Relaxed surfaces of MoNi8In4Te8 (P63/mmc)

Miller indices refer to the conventional cell with roughly a = 7.8 Å, c = 15.7 Å. A slab's termination, or an adsorbate's site, needn't be the most stable one. Unless it was free, the lattice is the bulk crystal's, which may come from another functional.

A (0001) slab (16 In, 4 Mo, 32 Ni and 32 Te atoms), relaxed in RPBE with the first 42 atoms held:
84
Lattice="7.9813 0 0 0 13.8322 0 0 0 29.4892" pbc="T T F"
Ni 0 -0.001 11.279
Ni 3.991 6.915 11.279
Ni 3.991 0.046 11.363
Ni 2.033 3.436 11.363
Ni 5.948 3.436 11.363
Ni 0 6.962 11.363
Ni 1.958 10.352 11.363
Ni 6.024 10.352 11.363
Te 0 2.302 12.479
Te 1.997 5.765 12.48
Te 5.984 5.765 12.48
Te 3.991 9.218 12.479
Te 1.993 12.682 12.48
Te 5.988 12.682 12.48
Te 3.991 2.306 12.558
Te 0 9.222 12.558
Mo 0 0 14.016
Mo 3.991 6.916 14.016
Te 0 4.61 15.474
Te 3.991 11.526 15.474
Te 1.993 1.151 15.552
Te 5.988 1.151 15.552
Te 3.991 4.614 15.552
Te 1.997 8.067 15.552
Te 5.984 8.067 15.552
Te 0 11.53 15.552
Ni 1.958 3.48 16.668
Ni 6.024 3.48 16.668
Ni 0 6.87 16.668
Ni 2.033 10.396 16.668
Ni 5.948 10.396 16.668
Ni 3.991 13.787 16.668
Ni 0 0.001 16.752
Ni 3.991 6.917 16.752
In 0 2.33 18.107
In 3.991 2.304 18.107
In 1.975 5.75 18.107
In 6.007 5.75 18.107
In 0 9.22 18.107
In 3.991 9.246 18.107
In 2.016 12.666 18.107
In 5.965 12.666 18.107
Te 0 2.3 7.337
Te 2 5.767 7.337
Te 5.981 5.767 7.337
Te 3.991 9.216 7.337
Te 1.99 12.683 7.337
Te 5.991 12.683 7.337
Te 3.991 2.306 7.365
Te 0 9.222 7.365
Ni 0 0 8.495
Ni 1.991 3.461 8.466
Ni 5.991 3.461 8.466
Ni 0 6.912 8.466
Ni 3.991 6.916 8.495
Ni 2 10.377 8.466
Ni 5.981 10.377 8.466
Ni 3.991 13.828 8.466
In 2.002 1.158 9.878
In 5.979 1.158 9.878
In 0 4.612 9.872
In 3.991 4.603 9.878
In 1.989 8.074 9.878
In 5.993 8.074 9.878
In 0 11.52 9.878
In 3.991 11.528 9.872
Ni 0 0 19.449
Ni 3.991 6.916 19.449
Ni 1.975 3.469 19.558
Ni 6.006 3.469 19.558
Ni 0 6.892 19.557
Ni 2.016 10.386 19.558
Ni 5.966 10.386 19.558
Ni 3.991 13.808 19.557
Te 0 4.611 20.706
Te 3.991 11.527 20.706
Te 2.008 1.16 20.789
Te 5.973 1.16 20.789
Te 3.991 4.595 20.79
Te 1.983 8.076 20.789
Te 5.999 8.076 20.789
Te 0 11.511 20.79
Mo 0 -0.001 21.943
Mo 3.991 6.915 21.943

A (0001) slab with C added as an adsorbate (1 C, 16 In, 4 Mo, 32 Ni and 32 Te atoms), relaxed in RPBE with the first 66 atoms held:
85
Lattice="7.9813 0 0 0 13.8322 0 0 0 29.4892" pbc="T T F"
Te 0 2.3 6.087
Te 3.991 2.306 6.115
Te 2 5.767 6.087
Te 5.981 5.767 6.087
Te 0 9.222 6.115
Te 3.991 9.216 6.087
Te 1.99 12.683 6.087
Te 5.991 12.683 6.087
Ni 0 0 7.245
Ni 1.991 3.461 7.216
Ni 5.991 3.461 7.216
Ni 0 6.912 7.216
Ni 3.991 6.916 7.245
Ni 2 10.377 7.216
Ni 5.981 10.377 7.216
Ni 3.991 13.828 7.216
In 2.002 1.158 8.628
In 5.979 1.158 8.628
In 0 4.612 8.622
In 3.991 4.603 8.628
In 1.989 8.074 8.628
In 5.993 8.074 8.628
In 0 11.52 8.628
In 3.991 11.528 8.622
Ni 0 -0.001 10.029
Ni 3.991 6.915 10.029
Ni 3.991 0.046 10.113
Ni 2.033 3.436 10.113
Ni 5.948 3.436 10.113
Ni 0 6.962 10.113
Ni 1.958 10.352 10.113
Ni 6.024 10.352 10.113
Te 0 2.302 11.229
Te 1.997 5.765 11.23
Te 5.984 5.765 11.23
Te 3.991 9.218 11.229
Te 1.993 12.682 11.23
Te 5.988 12.682 11.23
Te 3.991 2.306 11.308
Te 0 9.222 11.308
Mo 0 0 12.766
Mo 3.991 6.916 12.766
Te 0 4.61 14.224
Te 3.991 11.526 14.224
Te 1.993 1.151 14.302
Te 5.988 1.151 14.302
Te 3.991 4.614 14.302
Te 1.997 8.067 14.302
Te 5.984 8.067 14.302
Te 0 11.53 14.302
Ni 1.958 3.48 15.418
Ni 6.024 3.48 15.418
Ni 0 6.87 15.418
Ni 2.033 10.396 15.418
Ni 5.948 10.396 15.418
Ni 3.991 13.787 15.418
Ni 0 0.001 15.502
Ni 3.991 6.917 15.502
In 0 2.33 16.857
In 3.991 2.304 16.857
In 1.975 5.75 16.857
In 6.007 5.75 16.857
In 0 9.22 16.857
In 3.991 9.246 16.857
In 2.016 12.666 16.857
In 5.965 12.666 16.857
Ni 4.183 7.006 18.019
Ni 0.01 0.051 18.201
Ni 5.907 3.44 18.338
Ni 5.968 10.318 18.316
Ni 3.964 13.82 18.274
Ni 1.969 10.332 18.355
C 1.338 5.41 19.019
Ni 0.124 6.827 19.398
Te 3.982 11.513 19.382
Te 5.924 1.088 19.512
Ni 1.992 3.68 19.451
Te 7.91 11.551 19.498
Te 2.014 1.142 19.596
Te 5.836 8.029 19.64
Mo 2.863 6.307 19.761
Te 7.535 4.397 19.982
Te 1.667 8.601 20.407
Te 4.219 4.154 20.57
Mo 7.928 13.827 20.716

A (0001) slab (16 In, 4 Mo, 32 Ni and 32 Te atoms), relaxed in RPBE with the first 66 atoms held:
84
Lattice="7.9813 0 0 0 13.8322 0 0 0 29.4892" pbc="T T F"
Te 0 2.3 6.087
Te 3.991 2.306 6.115
Te 2 5.767 6.087
Te 5.981 5.767 6.087
Te 0 9.222 6.115
Te 3.991 9.216 6.087
Te 1.99 12.683 6.087
Te 5.991 12.683 6.087
Ni 0 0 7.245
Ni 1.991 3.461 7.216
Ni 5.991 3.461 7.216
Ni 0 6.912 7.216
Ni 3.991 6.916 7.245
Ni 2 10.377 7.216
Ni 5.981 10.377 7.216
Ni 3.991 13.828 7.216
In 2.002 1.158 8.628
In 5.979 1.158 8.628
In 0 4.612 8.622
In 3.991 4.603 8.628
In 1.989 8.074 8.628
In 5.993 8.074 8.628
In 0 11.52 8.628
In 3.991 11.528 8.622
Ni 0 -0.001 10.029
Ni 3.991 6.915 10.029
Ni 3.991 0.046 10.113
Ni 2.033 3.436 10.113
Ni 5.948 3.436 10.113
Ni 0 6.962 10.113
Ni 1.958 10.352 10.113
Ni 6.024 10.352 10.113
Te 0 2.302 11.229
Te 1.997 5.765 11.23
Te 5.984 5.765 11.23
Te 3.991 9.218 11.229
Te 1.993 12.682 11.23
Te 5.988 12.682 11.23
Te 3.991 2.306 11.308
Te 0 9.222 11.308
Mo 0 0 12.766
Mo 3.991 6.916 12.766
Te 0 4.61 14.224
Te 3.991 11.526 14.224
Te 1.993 1.151 14.302
Te 5.988 1.151 14.302
Te 3.991 4.614 14.302
Te 1.997 8.067 14.302
Te 5.984 8.067 14.302
Te 0 11.53 14.302
Ni 1.958 3.48 15.418
Ni 6.024 3.48 15.418
Ni 0 6.87 15.418
Ni 2.033 10.396 15.418
Ni 5.948 10.396 15.418
Ni 3.991 13.787 15.418
Ni 0 0.001 15.502
Ni 3.991 6.917 15.502
In 0 2.33 16.857
In 3.991 2.304 16.857
In 1.975 5.75 16.857
In 6.007 5.75 16.857
In 0 9.22 16.857
In 3.991 9.246 16.857
In 2.016 12.666 16.857
In 5.965 12.666 16.857
Ni 5.995 3.411 18.226
Ni 0.004 13.83 18.186
Ni 2.004 10.427 18.255
Ni 5.973 10.423 18.271
Ni 3.983 13.804 18.266
Ni 0.001 6.894 18.432
Ni 3.983 6.897 18.378
Ni 1.984 3.403 18.47
Te 5.975 8.111 19.346
Te 3.996 11.544 19.42
Te 5.964 1.087 19.51
Mo 2.007 5.781 19.53
Te 7.959 11.529 19.538
Te 2.021 1.088 19.562
Te 4.199 4.42 19.726
Te 7.798 4.414 19.722
Te 1.958 8.363 19.704
Mo 7.965 13.82 20.718
